Relaxed structures: amorphous SiO2/HfO2 with an oxide layer of 75% Ga and 25% Zr

Each slab has the added oxide between SiO2 below and HfO2 above. Learned potentials melted, quenched and relaxed it. DFT then relaxed only its middle, for up to 12 steps.

A slab (Ga6Hf24O109Si24Zr2), relaxed in r2SCAN:
165
Lattice="10.5 0 0 0 10.5 0 0 0 29" pbc="T T F"
O 3.506 0.895 5.254
O 6.03 0.002 5.382
O 0.724 1.404 5.405
O 8.492 1.073 5.482
O 3.828 8.836 5.694
Si 4.524 10.298 5.918
Si 2.151 1.126 6.137
Si 7.138 0.727 6.327
Si 9.848 1.529 6.262
O 7.426 4.479 6.311
O 1.508 7.546 6.255
O 4.62 3.964 6.367
O 1.972 4.996 6.464
O 9.909 5.659 6.545
O 9.697 3.078 6.668
Si 2.565 8.672 6.738
O 6.497 2.115 6.898
Si 0.924 6.165 6.929
O 1.912 10.171 6.859
O 2.488 2.455 7.033
Si 6.124 3.7 6.97
Si 3.104 3.962 7.034
Si 8.919 4.444 7.017
O 7.571 10.186 7.511
O 4.598 0.019 7.556
O 9.974 0.565 7.575
O 3.237 8.404 8.212
Si 8.942 10.105 8.393
O 6.092 4.233 8.513
O 3.309 4.565 8.499
O 0.801 6.593 8.498
O 8.658 4.427 8.635
O 9.435 8.549 8.628
Si 4.135 9.627 8.841
Si 4.681 4.135 9.315
Si 10.237 7.374 9.442
O 5.503 9.613 9.726
O 3.267 0.1 9.851
O 8.654 0.284 9.857
O 4.636 2.63 9.914
O 9.12 6.518 10.232
Zr 4.891 0.847 10.646
O 4.702 5.134 10.591
O 0.581 7.92 10.784
Si 8.425 0.721 11.369
O 7.282 1.94 11.53
O 8.022 4.556 11.638
Si 8.484 6.093 11.614
O 7.332 7.181 12.016
O 2.799 8.312 11.995
O 9.741 1.156 12.126
Si 4.556 4.75 12.131
O 7.674 9.928 12.079
Si 1.245 7.941 12.224
O 5.295 8.73 12.158
Si 7.293 3.352 12.398
O 4.434 1.219 12.541
O 3.343 3.757 12.544
Si 6.867 8.629 12.492
O 0.324 4.051 12.566
O 5.814 3.902 12.695
Si 4.113 7.802 12.716
O 4.419 6.231 12.79
O 9.468 6.263 12.92
Ga 0.171 2.326 13.064
O 1.491 6.468 13.147
Si 3.466 2.276 13.236
O 1.918 1.668 13.301
O 0.545 8.845 13.341
Si 0.211 5.375 13.408
O 7.974 3.049 13.867
O 6.745 8.695 14.195
O 4.037 8.137 14.351
O 3.744 2.316 14.841
O 9.221 0.052 14.897
O 0.174 2.539 14.938
Ga 2.126 6.465 15.028
O 0.415 5.301 15.052
Si 5.47 8.08 15.124
Hf 0.125 9.255 15.218
O 3.31 5.209 15.324
Si 7.389 2.834 15.402
Hf 1.952 1.757 15.468
O 6.077 3.754 15.572
O 5.832 6.628 15.606
O 6.945 1.328 15.71
Hf 7.612 9.988 15.784
O 1.523 10.448 15.908
O 1.55 7.809 16.07
Ga 10.425 3.88 16.241
O 8.999 8.447 16.286
Hf 4.951 5.08 16.375
O 5.601 9.102 16.358
O 8.562 3.285 16.499
O 1.605 3.029 16.998
O 3.771 7.104 17.874
O 7.561 10.034 17.896
O 6.439 4.859 18.026
O 3.81 4.45 18.083
O 10.159 4.361 18.057
O 0.07 7.034 18.072
Hf 1.841 8.19 18.105
O 0.214 9.577 18.113
O 3.45 9.6 18.164
O 7.075 7.478 18.265
Hf 8.965 8.287 18.331
Zr 5.271 8.448 18.355
Ga 8.602 3.262 18.484
Ga 2.417 3.141 18.634
Ga 5.422 3.373 18.746
O 4.095 2.078 18.859
O 6.904 2.317 18.856
O 9.217 1.604 19.197
O 1.726 1.549 19.412
Hf 7.379 0.522 19.591
Hf 0.035 5.661 19.555
Hf 0.18 0.33 19.672
Hf 3.448 0.363 19.672
Hf 3.631 5.832 19.656
Hf 7.029 5.928 19.672
O 1.888 6.866 19.683
O 8.883 6.865 19.883
O 5.455 9.995 19.875
O 1.899 4.341 20.008
O 5.26 7.063 19.967
O 8.643 4.362 20.06
O 8.88 9.637 20.108
O 5.304 4.45 20.24
O 1.844 9.58 20.169
O 0.094 0.298 21.776
O 3.589 0.296 21.78
O 7.093 0.297 21.781
O 0.096 5.547 21.772
O 3.581 5.548 21.772
O 7.085 5.547 21.768
O 0.095 3.021 21.974
O 3.592 3.02 21.972
O 7.097 3.022 21.97
O 0.089 8.272 21.967
O 3.588 8.271 21.973
O 7.09 8.271 21.964
Hf 1.843 4.138 22.26
Hf 5.342 4.137 22.254
Hf 8.846 4.135 22.256
Hf 1.838 9.389 22.26
Hf 5.34 9.388 22.264
Hf 8.841 9.389 22.26
Hf 0.095 1.549 23.364
Hf 3.594 1.551 23.363
Hf 7.095 1.554 23.363
Hf 0.088 6.802 23.357
Hf 3.586 6.799 23.357
Hf 7.088 6.801 23.352
O 1.841 0.257 23.735
O 5.343 0.258 23.736
O 8.848 0.258 23.733
O 1.839 5.509 23.734
O 5.336 5.508 23.723
O 8.839 5.51 23.724
O 1.845 2.7 23.79
O 5.346 2.701 23.783
O 8.844 2.701 23.79
O 5.34 7.948 23.785
O 1.835 7.951 23.787
O 8.836 7.95 23.784

A slab (Ga6Hf24O109Si24Zr2), relaxed in r2SCAN:
165
Lattice="10.5 0 0 0 10.5 0 0 0 29" pbc="T T F"
O 4.682 3.587 5.382
O 3.889 1.062 5.466
O 7.399 4.626 5.494
O 5.248 6.187 5.459
O 4.439 8.883 5.556
O 2.062 2.992 5.818
O 0.279 1.008 5.898
Si 5.783 4.693 5.877
Si 3.622 2.554 6.105
O 9.86 3.636 6.07
O 9.553 6.292 6.228
O 8.658 9.953 6.154
Si 5.192 7.603 6.254
Si 4.602 10.347 6.263
O 6.201 0.14 6.431
Si 0.587 2.57 6.39
Si 8.778 4.847 6.394
O 6.732 8.081 6.531
O 0.325 8.695 6.665
Si 10.162 10.208 6.696
Si 7.301 9.563 6.933
Si 10.303 7.266 7.319
O 5.727 4.439 7.469
O 4.367 7.405 7.624
O 3.867 2.398 7.724
O 4.069 10.345 7.808
O 8.222 4.952 7.941
O 1.017 6.368 7.935
O 0.714 2.523 8.006
O 10.142 0.188 8.25
O 7.586 9.566 8.536
Si 6.739 4.906 8.627
O 9.318 7.638 8.563
Si 4.22 1.172 8.75
Si 10.347 1.604 9.017
Si 4.479 6.776 9.097
O 8.934 2.33 9.196
O 5.953 6.172 9.289
O 5.624 1.627 9.449
O 3.157 5.859 9.398
Si 1.518 6.001 9.453
Si 8.502 8.632 9.528
O 6.942 3.942 9.89
O 3.59 0.502 10.106
O 4.218 8.137 10.056
O 0.885 4.68 10.159
O 0.757 1.501 10.34
O 1.817 9.368 10.267
Si 8.156 3.032 10.421
O 0.86 7.099 10.421
O 9.702 9.287 10.399
Si 3.389 9.437 10.614
O 7.536 7.963 10.667
Si 0.575 8.591 10.922
O 6.039 10.009 10.947
Si 6.048 1.127 10.951
O 7.519 1.782 11.226
O 9.141 3.914 11.324
Si 0.149 4.479 11.617
Si 6.822 8.877 11.82
Si 0.923 1.702 11.927
O 5.28 1.534 12.317
O 0.948 3.247 12.323
O 3.519 9.421 12.262
O 10.119 0.976 12.513
O 0.559 8.671 12.502
O 8.001 9.75 12.523
O 2.194 1.081 12.676
O 0.117 5.659 12.693
O 5.965 8.189 12.972
Si 8.957 0.251 13.266
Si 2.921 10.369 13.417
O 8.068 1.415 14.023
Zr 5.813 1.469 14.204
Ga 0.446 8.642 14.254
O 4.04 0.33 14.549
Ga 0.185 5.366 14.493
O 5.407 3.307 14.573
O 1.984 9.653 14.591
O 9.546 9.881 14.554
Ga 5.763 8.39 14.781
O 9.169 4.507 15.049
O 1.797 4.81 15.065
Ga 8.718 2.844 15.274
O 0.167 7.193 15.307
O 6.514 10.095 15.27
O 6.768 7.189 15.639
O 4.133 8.152 15.795
Hf 8.3 0.046 16.109
O 9.862 1.638 16.086
Ga 3.286 9.772 16.138
O 7.128 2.206 16.152
Ga 2.483 4.007 16.449
O 3.7 2.589 16.522
Hf 5.642 3.585 16.532
O 8.757 8.751 16.974
O 1.88 8.805 17.216
O 3.924 5.073 17.313
Hf 10.476 7.545 17.37
Hf 7.119 7.041 17.486
O 6.584 5.024 17.561
Zr 3.363 7.204 17.634
O 4.482 10.377 17.609
O 1.233 3.51 17.817
O 9.007 6.244 17.883
O 1.507 6.268 17.932
O 8.664 0.627 17.986
O 1.787 0.86 17.987
Hf 10.403 1.828 18.044
O 5.235 7.39 18.279
Hf 3.682 1.753 18.41
O 5.46 2.851 18.467
O 9.169 3.164 18.773
O 7.161 8.448 19.076
O 10.447 8.637 19.106
Hf 5.031 4.689 19.301
O 3.278 8.472 19.335
Hf 1.694 9.757 19.292
Hf 1.739 4.765 19.371
Hf 8.65 4.872 19.366
Hf 5.226 9.362 19.359
Hf 8.586 9.783 19.414
O 3.265 3.359 19.564
O 10.45 0.615 19.834
O 3.408 5.87 19.819
O 6.766 0.254 19.899
O 3.486 0.42 19.935
O 6.816 5.589 19.931
O 10.431 5.535 19.953
O 1.63 4.518 21.515
O 5.129 4.518 21.514
O 8.624 4.519 21.517
O 1.64 9.768 21.511
O 5.141 9.768 21.515
O 8.635 9.77 21.511
O 1.632 1.797 21.704
O 5.134 1.796 21.712
O 8.633 1.8 21.708
O 1.634 7.046 21.709
O 5.136 7.047 21.711
O 8.635 7.047 21.71
Hf 3.383 0.683 21.994
Hf 6.884 0.683 21.998
Hf 10.383 0.685 21.99
Hf 3.384 5.934 21.995
Hf 6.883 5.932 21.999
Hf 10.383 5.934 21.997
Hf 1.63 3.269 23.098
Hf 5.13 3.271 23.1
Hf 8.63 3.27 23.101
Hf 1.637 8.521 23.096
Hf 5.138 8.52 23.101
Hf 8.637 8.521 23.098
O 3.378 2.125 23.52
O 6.882 2.123 23.526
O 10.382 2.122 23.521
O 3.379 4.568 23.472
O 6.873 4.565 23.475
O 10.375 4.565 23.471
O 3.385 7.377 23.52
O 6.888 7.373 23.526
O 10.387 7.374 23.525
O 3.388 9.819 23.472
O 6.889 9.816 23.474
O 10.386 9.816 23.464

A slab (Ga6Hf24O109Si24Zr2), relaxed in r2SCAN:
165
Lattice="10.5 0 0 0 10.5 0 0 0 29" pbc="T T F"
O 6.337 0.711 5.432
O 6.951 3.549 5.362
O 4.456 2.57 5.733
O 8.089 6.135 5.688
O 9.718 8.455 5.745
Si 6.037 2.273 5.873
O 7.079 8.586 5.914
O 1.895 8.942 5.896
O 0.237 0.528 6.039
Si 7.242 4.876 6.334
Si 8.378 7.651 6.28
Si 0.393 9.435 6.338
O 2.039 2.406 6.369
O 3.613 6.975 6.423
O 4.548 9.423 6.403
Si 6.135 9.835 6.353
O 5.799 5.492 6.728
Si 3.227 8.515 6.751
Si 0.662 1.818 6.945
O 9.952 2.892 6.86
Si 3.451 2.865 6.988
O 3.433 4.455 7.27
Si 4.321 5.8 7.294
O 6.229 2.314 7.471
O 8.01 4.345 7.679
O 8.595 7.397 7.867
O 6.647 10.227 7.851
O 0.296 9.447 7.951
Si 8.977 3.139 8.143
O 2.76 8.645 8.325
O 3.767 2.085 8.405
Si 6.831 1.205 8.472
O 0.946 1.65 8.556
O 8.358 1.677 8.574
O 4.397 6.359 8.79
Si 1.286 8.733 9.012
O 0.512 7.299 9.189
Si 9.352 7.264 9.327
O 9.841 3.505 9.458
O 5.965 1.444 9.814
Si 4.426 1.973 9.879
Si 0.449 2.408 9.894
O 8.909 5.961 10.232
Si 4.036 6.431 10.34
O 8.907 8.527 10.285
O 2.662 5.579 10.449
O 1.388 9.589 10.363
O 1.653 3.162 10.594
O 4.245 3.424 10.557
O 3.663 0.94 10.846
O 10.42 1.277 10.908
O 3.877 7.935 10.906
Si 2.851 4.098 11.059
O 5.1 5.711 11.335
Si 0.727 0.018 11.512
Si 8.8 5.822 11.871
Si 9.052 8.598 11.91
O 10.18 9.655 12.349
Si 3.434 0.659 12.42
O 7.32 6.188 12.396
O 9.7 7.128 12.406
Si 3.803 8.275 12.503
O 1.832 0.503 12.58
O 2.795 4.246 12.645
O 9.242 4.456 12.588
O 7.705 8.947 12.682
Si 5.766 6.056 12.774
O 4.201 9.8 12.803
O 2.3 7.985 12.992
O 4.997 7.447 13.258
O 3.95 1.774 13.435
O 5.536 5.208 14.115
Ga 9.592 4.221 14.365
Hf 2.228 4.349 14.44
Zr 0.994 7.402 14.355
O 0.566 3.034 14.489
Ga 7.839 8.823 14.48
O 0.389 5.526 14.617
O 6.04 2.519 14.798
O 9.718 8.608 14.79
O 2.866 6.136 14.922
Si 4.495 2.045 14.952
O 7.019 10.335 15.262
O 3.452 3.198 15.521
O 7.003 7.541 15.479
Zr 4.873 6.408 15.674
O 8.488 3.686 15.792
O 4.501 0.756 15.93
O 9.448 1.059 15.918
Hf 7.456 1.777 15.9
Ga 0.521 2.066 16.004
O 4.262 8.232 16.024
O 1.441 8.275 16.051
Ga 5.393 9.662 16.072
Hf 10.427 9.71 16.336
O 1.564 0.625 16.39
Ga 7.657 7.656 17.281
O 4.01 5.506 17.355
O 0.933 2.994 17.535
O 6.421 6.047 17.468
O 8.964 6.198 17.549
O 8.941 9.042 17.477
O 6.773 2.583 17.586
O 6.292 9.105 17.622
Hf 7.843 4.518 17.727
O 1.446 6.006 17.848
Ga 2.489 0.789 18.039
Hf 2.309 7.949 18.005
O 0.869 9.46 18.146
O 3.624 2.28 18.216
Hf 2.615 4.228 18.202
O 3.499 9.798 18.294
O 9.283 4.12 19.032
O 9.273 0.831 19.231
Hf 5.364 2.575 19.206
Hf 5.204 5.987 19.198
Hf 10.365 6.033 19.206
O 3.94 7.544 19.157
Hf 10.446 2.399 19.321
Hf 5.219 9.284 19.276
Hf 9.85 9.355 19.419
O 6.614 4.297 19.533
O 1.493 1.071 19.636
O 4.057 4.306 19.609
O 5.973 0.719 19.661
O 9.158 7.569 19.716
O 1.248 7.662 19.743
O 1.282 4.234 19.761
O 6.406 7.659 19.772
O 0.113 2.489 21.362
O 5.362 2.49 21.369
O 0.113 5.99 21.363
O 5.363 5.989 21.369
O 0.114 9.489 21.364
O 5.364 9.488 21.368
O 2.641 2.484 21.564
O 7.889 2.485 21.564
O 2.641 5.985 21.562
O 7.889 5.985 21.563
O 2.642 9.485 21.56
O 7.891 9.484 21.564
Hf 1.529 0.734 21.848
Hf 1.528 4.234 21.847
Hf 1.528 7.734 21.846
Hf 6.778 0.733 21.853
Hf 6.777 4.235 21.853
Hf 6.777 7.734 21.853
Hf 9.366 2.484 22.948
Hf 9.365 5.984 22.949
Hf 4.114 2.483 22.953
Hf 4.113 5.984 22.953
Hf 4.113 9.483 22.951
Hf 9.366 9.482 22.95
O 0.16 0.738 23.32
O 5.409 0.736 23.325
O 0.16 4.236 23.319
O 5.409 4.236 23.327
O 0.161 7.737 23.321
O 5.409 7.737 23.326
O 2.969 0.734 23.375
O 8.221 0.734 23.376
O 2.968 4.235 23.375
O 8.22 4.235 23.375
O 2.968 7.734 23.374
O 8.22 7.733 23.377

A slab (Ga6Hf24O109Si24Zr2), relaxed in r2SCAN:
165
Lattice="10.5 0 0 0 10.5 0 0 0 29" pbc="T T F"
O 7.549 8.555 5.309
O 10.416 8.448 5.445
O 9.002 6.321 5.49
O 5.518 10.246 5.653
O 6.22 2.295 5.84
Si 8.935 7.883 5.85
O 3.552 1.296 5.95
O 8.865 1.651 6.033
O 2.024 6.709 6.102
O 2.268 9.375 6.062
O 0.997 1.225 6.178
O 0.493 4.634 6.248
Si 5.123 1.172 6.33
O 8.237 4.099 6.3
Si 1.264 8.144 6.349
Si 6.49 9.203 6.387
Si 9.44 5.14 6.518
Si 2.34 0.419 6.584
Si 7.66 2.62 6.552
Si 10.136 1.412 7.003
Si 1.809 5.321 6.969
O 5.609 8.139 7.243
O 3.163 4.462 7.271
O 7.305 10.165 7.436
O 8.773 8.165 7.458
O 9.89 0.076 7.882
O 0.75 8.021 7.898
O 5.156 1.197 7.968
O 10.246 2.674 8.032
O 9.471 5.821 7.996
O 2.434 0.303 8.194
O 7.465 2.416 8.156
Si 8.641 9.618 8.16
O 1.423 5.681 8.522
O 5.323 3.706 8.668
Si 4.047 4.688 8.663
O 4.529 6.225 8.674
Si 0.167 6.698 8.694
Si 5.025 7.752 8.719
Si 6.013 2.256 8.865
O 3.753 8.69 9.135
Si 3.061 10.086 9.507
Si 10.195 2.64 9.678
O 8.37 9.479 9.732
O 6.245 7.861 9.776
O 3.228 4.201 10.01
O 1.079 1.993 10.229
O 10.017 4.182 10.209
O 10.295 7.205 10.156
O 4.159 0.388 10.41
O 6.242 1.811 10.376
O 9.007 1.85 10.504
O 1.807 10.064 10.579
Si 7.26 8.74 10.652
Si 5.507 0.678 11.247
O 3.311 7.71 11.433
Si 1.553 1.014 11.529
O 6.4 9.833 11.477
Si 2.82 3.944 11.569
Si 9.685 7.351 11.633
O 8.144 7.847 11.669
Si 10.271 4.467 11.797
O 2.719 2.29 11.989
O 1.363 4.529 11.966
Si 9.21 1.751 12.143
O 0.076 0.846 12.265
O 9.704 5.896 12.321
Ga 2.134 8.743 12.303
O 0.104 8.502 12.396
O 3.83 4.741 12.537
O 9.569 3.276 12.643
Ga 3.816 6.566 12.738
O 2.363 0.068 12.842
O 5.312 1.226 12.75
O 8.067 1.076 13.046
Ga 3.615 1.3 13.576
O 5.351 6.941 13.651
O 2.324 7.419 13.765
Ga 9.934 9.44 13.884
Zr 6.707 0.237 14.388
O 8.218 9.216 14.517
O 4.566 0.049 14.709
O 0.063 0.344 14.802
O 3.295 2.623 14.781
O 10.399 8.029 15.171
Hf 5.534 7.039 15.532
Hf 1.808 7.438 15.671
O 3.82 8.025 15.86
O 6.729 1.322 15.962
O 1.823 5.408 15.993
Hf 3.289 3.948 16.117
O 6.466 8.913 16.143
Ga 3.738 9.832 16.114
O 4.848 5.237 16.198
O 1.892 9.585 16.248
Si 0.6 0.125 16.279
O 7.41 6.463 16.344
Hf 8.683 8.031 16.313
O 1.214 1.485 16.852
O 9.914 10.055 17.273
O 10.042 6.798 17.495
O 4.418 3.059 17.603
O 4.612 10.477 17.666
Hf 6.168 1.911 17.815
O 2.278 7.185 17.79
O 7.185 3.513 17.878
O 1.951 3.7 17.939
Hf 6.396 5.308 18.026
O 5.275 7.254 17.997
Hf 1.182 5.594 18.13
Hf 6.229 9.092 18.149
O 8.143 8.512 18.318
Ga 1.075 2.133 18.498
O 7.266 0.385 18.697
Hf 9.206 10.403 19.202
O 7.61 6.035 19.288
Zr 3.646 7.283 19.337
Hf 9.248 7.011 19.413
Hf 3.659 0.133 19.54
Hf 3.657 3.604 19.459
O 2.632 9.006 19.541
O 10.236 1.58 19.564
O 2.511 1.779 19.596
O 5.154 5.044 19.648
O 2.673 5.447 19.574
O 5.112 1.854 19.787
O 0.019 5.501 19.784
O 10.189 8.825 19.895
O 5.181 8.984 19.884
O 3.956 0.088 21.509
O 9.207 0.087 21.501
O 3.951 3.592 21.511
O 9.204 3.595 21.501
O 3.953 7.088 21.511
O 9.204 7.087 21.501
O 1.234 0.084 21.7
O 6.481 0.086 21.702
O 1.231 3.583 21.703
O 6.478 3.587 21.706
O 1.231 7.083 21.705
O 6.48 7.086 21.707
Hf 0.121 1.833 21.985
Hf 5.368 1.836 21.995
Hf 0.118 5.334 21.988
Hf 5.366 5.337 21.996
Hf 0.121 8.832 21.986
Hf 5.369 8.837 21.994
Hf 2.704 0.082 23.092
Hf 7.957 0.085 23.087
Hf 2.702 3.582 23.095
Hf 7.956 3.587 23.089
Hf 2.703 7.082 23.095
Hf 7.957 7.085 23.09
O 1.557 1.831 23.516
O 3.999 1.836 23.466
O 6.812 1.835 23.516
O 9.251 1.838 23.455
O 1.556 5.331 23.518
O 3.997 5.337 23.469
O 6.809 5.336 23.519
O 9.25 5.339 23.462
O 1.557 8.834 23.517
O 3.999 8.835 23.466
O 6.811 8.838 23.517
O 9.251 8.835 23.457

A slab (Ga6Hf24O109Si24Zr2), relaxed in r2SCAN:
165
Lattice="10.5 0 0 0 10.5 0 0 0 29" pbc="T T F"
O 5.884 4.93 5.377
O 6.747 2.186 5.463
O 7.482 9.965 5.529
O 4.007 6.961 5.661
O 6.456 7.503 5.675
O 4.28 2.982 5.826
O 2.395 1.121 5.945
O 2.08 8.963 5.869
Si 5.82 3.424 6.033
O 1.711 3.65 6.029
O 1.597 6.34 5.998
Si 5.43 6.338 6.104
Si 7.099 0.85 6.329
Si 7.484 8.54 6.341
O 9.919 5.189 6.448
Si 2.645 7.499 6.351
O 8.898 7.745 6.388
Si 2.865 2.581 6.466
Si 1.023 4.974 6.64
Si 1.762 10.338 6.7
O 0.201 0.15 7.029
O 5.765 0.5 7.229
O 8.332 1.097 7.349
Si 9.241 6.435 7.278
O 6.34 3.605 7.574
O 5.428 6.012 7.719
O 7.07 8.876 7.889
O 7.943 5.783 7.969
O 2.886 7.628 7.955
O 3.097 2.569 8.065
O 2.472 10.2 8.143
Si 9.657 0.679 8.16
O 1.308 4.886 8.242
Si 6.574 5.019 8.356
O 10.321 6.966 8.399
Si 6.027 9.979 8.48
Si 3.154 8.936 8.877
O 10.076 2.051 8.954
O 4.735 9.194 9.007
O 9.361 9.93 9.2
Si 0.538 5.815 9.354
Si 3.174 2.601 9.672
O 6.598 0.25 9.783
O 6.456 4.896 9.932
O 3.99 3.937 10.134
O 3.942 1.3 10.246
O 9.952 5.148 10.299
O 1.651 6.475 10.349
O 1.711 2.666 10.37
O 2.598 8.866 10.375
Si 0.211 2.09 10.489
Si 9.74 9.813 10.742
Si 5.347 4.297 10.932
O 0.261 0.518 11.046
Si 1.682 7.83 11.168
Zr 5.463 0.714 11.344
O 0.134 8.512 11.272
O 9.846 2.773 11.623
O 5.968 2.978 11.623
O 8.57 9.679 11.903
Ga 9.899 4.528 12.02
O 5.112 5.445 12.052
O 5.268 9.407 12.24
O 7.2 1.24 12.744
O 2.027 7.841 12.726
O 4.38 1.732 13.105
O 8.514 4.907 13.148
O 0.714 5.173 13.118
Si 8.096 0.027 13.281
Ga 6.073 8.273 13.377
Hf 0.221 9.145 13.448
Ga 6.052 2.619 13.489
Si 4.709 5.499 13.612
O 1.899 10.302 13.605
O 3.228 4.957 13.8
O 7.034 6.861 13.83
O 4.58 7.14 13.948
O 9.62 7.368 13.911
O 9.503 0.114 14.049
Si 8.444 6.177 14.104
Si 1.708 4.591 14.208
Hf 2.874 1.434 14.266
O 1.615 2.978 14.292
O 7.073 9.674 14.281
O 5.606 4.295 14.399
Zr 3.094 8.588 14.428
O 4.127 10.227 15
O 1.16 8.439 15.058
O 6.231 1.863 15.248
Ga 5.894 0.009 15.619
O 1.511 5.471 15.642
O 8.762 5.807 15.739
Hf 10.464 7.06 15.88
O 3.55 2.258 15.981
O 3.399 7.838 16.338
Hf 5.198 3.361 16.38
O 9.326 8.528 16.499
O 5.89 8.805 16.529
O 4.342 5.062 16.675
O 6.977 3.744 17.274
O 6.741 0.469 17.429
Hf 2.739 5.836 17.439
Si 4.513 8.465 17.352
O 1.647 0.693 17.535
O 1.191 7.226 17.485
Ga 2.741 2.11 17.694
O 2.029 3.887 17.809
Hf 8.08 9.205 17.809
O 7.438 7.265 17.915
O 9.303 0.602 18.035
Hf 7.999 2.086 17.991
Hf 8.061 5.38 17.963
O 4.224 9.8 18.237
O 4.526 2.147 18.331
O 9.376 3.478 18.317
O 4.533 7.199 18.422
O 9.796 5.819 18.846
Hf 0.54 0.25 19.073
Hf 5.467 0.524 19.167
Hf 0.582 4.03 19.217
O 9.556 8.947 19.206
Hf 0.404 7.51 19.289
Ga 6.12 7.269 19.386
O 7.058 1.883 19.646
O 1.791 5.731 19.581
O 6.689 9.171 19.573
O 1.332 2.137 19.672
O 6.972 5.599 19.661
O 1.629 9.128 19.673
O 0.451 0.392 21.309
O 5.703 0.389 21.311
O 0.448 3.879 21.32
O 5.699 3.879 21.314
O 0.45 7.378 21.309
O 5.701 7.379 21.307
O 2.976 0.382 21.5
O 8.226 0.386 21.508
O 2.972 3.878 21.514
O 8.223 3.883 21.517
O 2.972 7.376 21.498
O 8.223 7.384 21.505
Hf 1.856 2.129 21.799
Hf 7.108 2.133 21.801
Hf 1.856 5.627 21.799
Hf 7.108 5.632 21.796
Hf 1.86 9.13 21.787
Hf 7.111 9.134 21.795
Hf 4.442 0.379 22.891
Hf 9.695 0.383 22.894
Hf 4.443 3.877 22.896
Hf 9.692 3.882 22.903
Hf 4.441 7.377 22.886
Hf 9.692 7.382 22.892
O 0.484 2.129 23.273
O 3.292 2.125 23.325
O 5.732 2.131 23.271
O 8.544 2.132 23.33
O 0.482 5.634 23.27
O 3.293 5.632 23.322
O 5.732 5.631 23.263
O 8.542 5.637 23.324
O 0.484 9.134 23.254
O 3.293 9.127 23.312
O 5.731 9.13 23.258
O 8.545 9.133 23.323
